Relaxed surfaces of NiMoO4 (C2/m)

Miller indices refer to the conventional cell with roughly a = 9.6 Å, b = 8.7 Å, c = 7.6 Å, beta = 114.2°. A slab's termination, or an adsorbate's site, needn't be the most stable one. Unless it was free, the lattice is the bulk crystal's, which may come from another functional.

A (110) slab (8 Mo, 8 Ni and 32 O atoms, net moment 16 μB), relaxed in r2SCAN+rVV10+U:
48
Lattice="6.4895 0 0 -2.3038 7.2806 0 0 0 25.1043" pbc="T T F"
O 0.812 0.075 7.248
O 5.118 1.704 7.237
O 2.497 2.694 7.257
O -0.367 3.997 7.299
O 3.988 5.064 7.313
O 1.127 6.364 7.265
Ni 0.581 2.147 7.485
Ni 3.043 6.916 7.493
Mo 4.112 3.208 7.72
Mo -0.488 5.848 7.725
O 4.156 3.205 9.442
O -0.531 5.834 9.447
O 0.573 2.162 9.456
O 3.038 6.921 9.464
Mo 0.709 2.224 11.176
Mo 2.903 6.867 11.185
Ni 4.225 3.289 11.418
Ni -0.617 5.798 11.424
O 2.33 2.723 11.477
O 1.282 6.371 11.49
O 0.857 0.356 11.588
O 5.075 1.448 11.593
O -0.239 3.799 11.602
O 3.84 5.277 11.6
O 0.346 2.004 13.504
O 4.425 3.482 13.502
O -0.89 5.833 13.512
O 3.328 6.925 13.516
O 2.904 0.91 13.615
O 1.856 4.558 13.628
Ni 4.802 1.483 13.681
Ni -0.039 3.991 13.686
Mo 1.283 0.414 13.919
Mo 3.476 5.056 13.928
O 1.148 0.359 15.64
O 3.613 5.119 15.649
O 4.716 1.447 15.657
O 0.03 4.075 15.662
Mo 4.674 1.432 17.379
Mo 0.074 4.073 17.384
Ni 1.143 0.365 17.612
Ni 3.604 5.134 17.619
O 3.058 0.917 17.839
O 0.198 2.217 17.791
O 4.552 3.284 17.806
O 1.689 4.586 17.847
O -0.932 5.577 17.868
O 3.374 7.205 17.856

A (110) slab (8 Mo, 8 Ni and 32 O atoms, net moment 16 μB), relaxed in r2SCAN+rVV10+U:
48
Lattice="6.4895 0 0 -2.3038 7.2806 0 0 0 26.8968" pbc="T T F"
O 0.421 2.187 7.246
O 3.171 6.903 7.258
Mo 0.702 2.238 8.896
Mo 2.895 6.871 8.909
O 2.363 2.758 9.073
O 1.236 6.347 9.097
Ni 4.22 3.29 9.312
Ni -0.625 5.808 9.325
O 0.869 0.364 9.36
O 5.05 1.456 9.36
O -0.273 3.825 9.383
O 3.86 5.269 9.402
O 0.338 2.017 11.303
O 4.412 3.483 11.313
O -0.883 5.845 11.33
O 3.329 6.936 11.327
O 2.907 0.933 11.427
O 1.837 4.573 11.44
Ni 4.81 1.485 11.478
Ni -0.055 3.987 11.488
Mo 1.275 0.447 11.714
Mo 3.462 5.083 11.718
O 1.113 0.374 13.428
O 3.649 5.132 13.43
O 4.795 1.496 13.469
O -0.044 4.019 13.467
Mo 4.633 1.423 15.183
Mo 0.143 4.067 15.179
Ni 1.099 0.384 15.419
Ni 3.66 5.163 15.409
O 3.001 0.937 15.47
O 1.767 4.577 15.457
O 0.276 2.214 15.57
O 4.488 3.305 15.566
O -0.808 5.667 15.584
O 3.266 7.133 15.594
O 0.859 0.413 17.537
O 5.04 1.506 17.536
O -0.255 3.881 17.495
O 3.878 5.325 17.514
Ni 4.23 3.342 17.571
Ni -0.615 5.86 17.585
O 2.368 2.803 17.8
O 1.242 6.393 17.824
Mo 0.709 2.279 17.988
Mo 2.903 6.913 18.001
O 0.434 2.247 19.638
O 3.184 6.963 19.651

A (22-1) slab (16 Mo, 16 Ni and 64 O atoms, net moment 32 μB), relaxed in r2SCAN+rVV10+U:
96
Lattice="6.4895 0 0 2.4628 14.1193 0 0 0 28.9969" pbc="T T F"
O 4.948 4.599 7.355
O 2.128 4.663 7.644
Ni 6.756 4.711 7.933
O 6.502 6.621 8.247
O 5.405 1.111 8.339
Mo 3.643 5.1 8.442
O 3.68 6.842 8.836
O 6.859 3.57 9.534
O 8.692 12.851 9.538
Mo 6.209 7.561 9.712
O 5.067 9.008 9.708
O 5.972 13.764 9.692
Mo 5.174 0.265 9.771
Ni 4.098 13.394 9.785
O 3.876 4.24 9.937
Ni 3.167 8.455 9.914
O 7.742 8.297 10.042
O 0.793 0.878 10.472
O 2.971 10.381 10.457
Ni 4.876 10.622 10.924
O 6.747 11.154 10.889
O 4.983 1.71 11.047
Mo 0.579 2.685 11.016
O 5.837 6.461 11.009
Mo 8.367 11.513 11.42
O 2.19 2.973 11.538
O 3.979 12.434 11.515
Ni 4.107 3.44 11.719
O 3.259 7.559 11.651
O 8.185 13.363 12.015
O 6.127 3.8 12.182
O 2.854 0.374 12.66
O 4.822 9.791 12.678
O 3.784 5.109 12.822
Ni 5.834 5.683 12.817
Mo 3.693 13.903 12.766
Ni 4.767 0.82 12.908
O 0.291 1.381 13.037
O 1.249 6.254 13.038
O 1.983 10.827 13.01
Mo 2.893 6.769 13.138
O 4.324 2.678 13.701
O 5.109 7.263 13.84
Ni 6.351 3.04 14.137
O 1.756 3.612 14.294
O 2.785 8.277 14.275
Mo 4.983 9.141 14.276
O 3.595 13.095 14.276
Mo 3.389 3.947 14.721
O 5.586 4.812 14.722
O 6.616 9.477 14.703
O 7.239 14.113 14.72
Ni 2.021 10.049 14.86
O 3.263 5.826 15.157
O 4.048 10.411 15.296
Mo 5.479 6.32 15.859
O 6.389 2.261 15.987
O 7.122 6.834 15.959
O 8.08 11.707 15.96
Ni 3.605 12.268 16.089
Ni 2.537 7.406 16.18
O 4.588 7.979 16.175
Mo 7.141 13.305 16.231
O 3.55 3.298 16.319
O 5.518 12.715 16.337
O 2.244 9.289 16.815
O 2.65 13.845 16.982
O 5.112 5.53 17.346
Ni 4.264 9.649 17.278
O 4.392 0.655 17.482
O 6.182 10.116 17.459
Mo 6.494 1.576 17.577
O 3.389 11.379 17.95
O 2.535 6.627 17.988
Mo 7.793 10.404 17.981
O 1.624 1.934 18.108
Ni 3.495 2.467 18.073
O 5.401 2.708 18.54
O 7.579 12.211 18.525
O 7.119 4.792 18.955
Ni 5.205 4.634 19.083
O 4.495 8.849 19.06
Mo 3.197 12.824 19.226
Ni 6.736 13.814 19.212
O 3.305 4.081 19.288
Mo 2.163 5.528 19.285
O 4.862 13.444 19.305
O 6.169 0.238 19.458
O 8.002 9.518 19.463
O 4.692 6.246 20.16
Mo 4.729 7.988 20.555
O 1.869 6.468 20.75
O 2.966 11.978 20.658
Ni 1.616 8.378 21.064
O 6.243 8.426 21.352
O 3.423 8.489 21.641

A (001) slab (8 Mo, 8 Ni and 32 O atoms, net moment 16 μB), relaxed in r2SCAN+rVV10+U with the first 23 atoms held:
48
Lattice="6.4895 0 0 -0.5809 6.4635 0 0 0 29.5612" pbc="T T F"
O 0.294 3.867 11.988
O 2.084 5.824 11.988
Ni 0.053 5.884 12.547
O 2.599 3.557 13.031
O 0.651 1.326 13.093
O 4.647 5.697 13.093
Mo 0.431 2.944 13.645
Mo 3.015 5.77 13.645
O 3.376 0.926 14.196
O 5.289 3.018 14.196
O 0.847 5.158 14.259
Ni 3.392 2.831 14.743
O 1.362 2.89 15.302
O 3.152 4.848 15.302
Mo 1.007 5.012 16.169
O 1.803 0.208 16.583
O 5.863 4.649 16.583
O 3.801 2.458 16.702
Ni 1.78 2.107 17.13
Ni 3.97 4.502 17.13
O 1.949 4.151 17.558
O -0.113 1.96 17.677
O 3.946 6.401 17.677
O 6.318 0.157 7.813
Mo 5.692 0.729 9.28
O 3.99 0.299 9.393
O 5.968 2.462 9.393
O 1.493 4.567 9.788
Ni 2.249 0.098 10.18
Ni 6.012 4.214 10.18
O -0.364 6.265 10.573
O 2.208 2.025 10.669
O 4.089 4.083 10.669
Mo 2.448 3.694 11.09
Mo 4.746 1.594 18.1
O 2.565 1.787 19.034
O 4.359 3.749 19.034
Ni 2.379 3.758 19.437
O 4.885 1.467 19.951
O 0.574 3.627 20.053
O 2.348 5.567 20.053
Mo 2.655 0.709 20.636
Mo 5.441 3.755 20.636
O 1.037 0.878 21.254
O 5.127 5.352 21.254
Ni 5.596 0.817 21.654
O 3.632 0.835 22.088
O 5.402 2.771 22.088

A (110) slab (12 Mo, 12 Ni and 48 O atoms, net moment 24 μB), relaxed in r2SCAN+rVV10+U with the first 28 atoms held:
72
Lattice="6.4895 0 0 -2.3038 7.2806 0 0 0 33.0839" pbc="T T F"
O 1.072 0.349 13.417
O 3.685 5.138 13.42
O 4.836 1.521 13.48
O -0.08 4.012 13.477
Mo 4.617 1.461 15.189
Mo 0.135 4.096 15.185
Ni 1.089 0.377 15.399
O 2.985 0.954 15.419
O 1.769 4.597 15.413
Ni 3.662 5.164 15.396
O 0.295 2.226 15.598
O 4.48 3.314 15.593
O -0.807 5.675 15.608
O 3.244 7.14 15.617
O 0.848 0.426 17.491
O 5.033 1.513 17.486
O -0.22 3.88 17.467
O 3.831 5.345 17.476
O 2.343 2.785 17.665
Ni 4.239 3.363 17.685
Ni -0.638 5.856 17.688
O 1.255 6.423 17.671
Mo 0.711 2.278 17.895
Mo 2.889 6.924 17.899
O 0.491 2.219 19.604
O 3.104 7.008 19.607
O 4.255 3.39 19.667
O -0.661 5.882 19.664
O 0.421 2.18 7.251
O 3.178 6.899 7.265
Mo 0.703 2.235 8.9
Mo 2.893 6.868 8.914
O 2.365 2.754 9.075
O 1.234 6.342 9.095
Ni 4.222 3.284 9.311
Ni -0.626 5.802 9.322
O 0.873 0.361 9.368
O 5.048 1.451 9.362
O -0.272 3.821 9.384
O 3.858 5.263 9.406
O 0.342 2.015 11.298
O 4.412 3.478 11.309
O -0.879 5.842 11.323
O 3.323 6.931 11.317
O 2.911 0.931 11.456
Ni 4.815 1.484 11.487
Ni -0.058 3.983 11.495
O 1.835 4.566 11.462
Mo 1.275 0.441 11.707
Mo 3.464 5.079 11.713
Mo 4.053 3.299 21.376
Mo -0.44 5.941 21.371
Ni 0.513 2.255 21.597
O 2.416 2.808 21.628
O 1.189 6.453 21.622
Ni 3.082 7.037 21.589
O 0.916 0.262 21.775
O 4.986 1.724 21.785
O -0.299 4.089 21.766
O 3.903 5.178 21.761
O 0.279 2.288 23.721
O 4.454 3.379 23.716
O -0.834 5.757 23.678
O 3.296 7.199 23.7
Ni 1.106 0.455 23.773
Ni 3.65 5.218 23.762
O 2.963 0.985 24.009
O 1.79 4.677 23.989
Mo 4.625 1.505 24.184
Mo 0.131 4.152 24.17
O 4.907 1.56 25.833
O -0.154 4.121 25.819
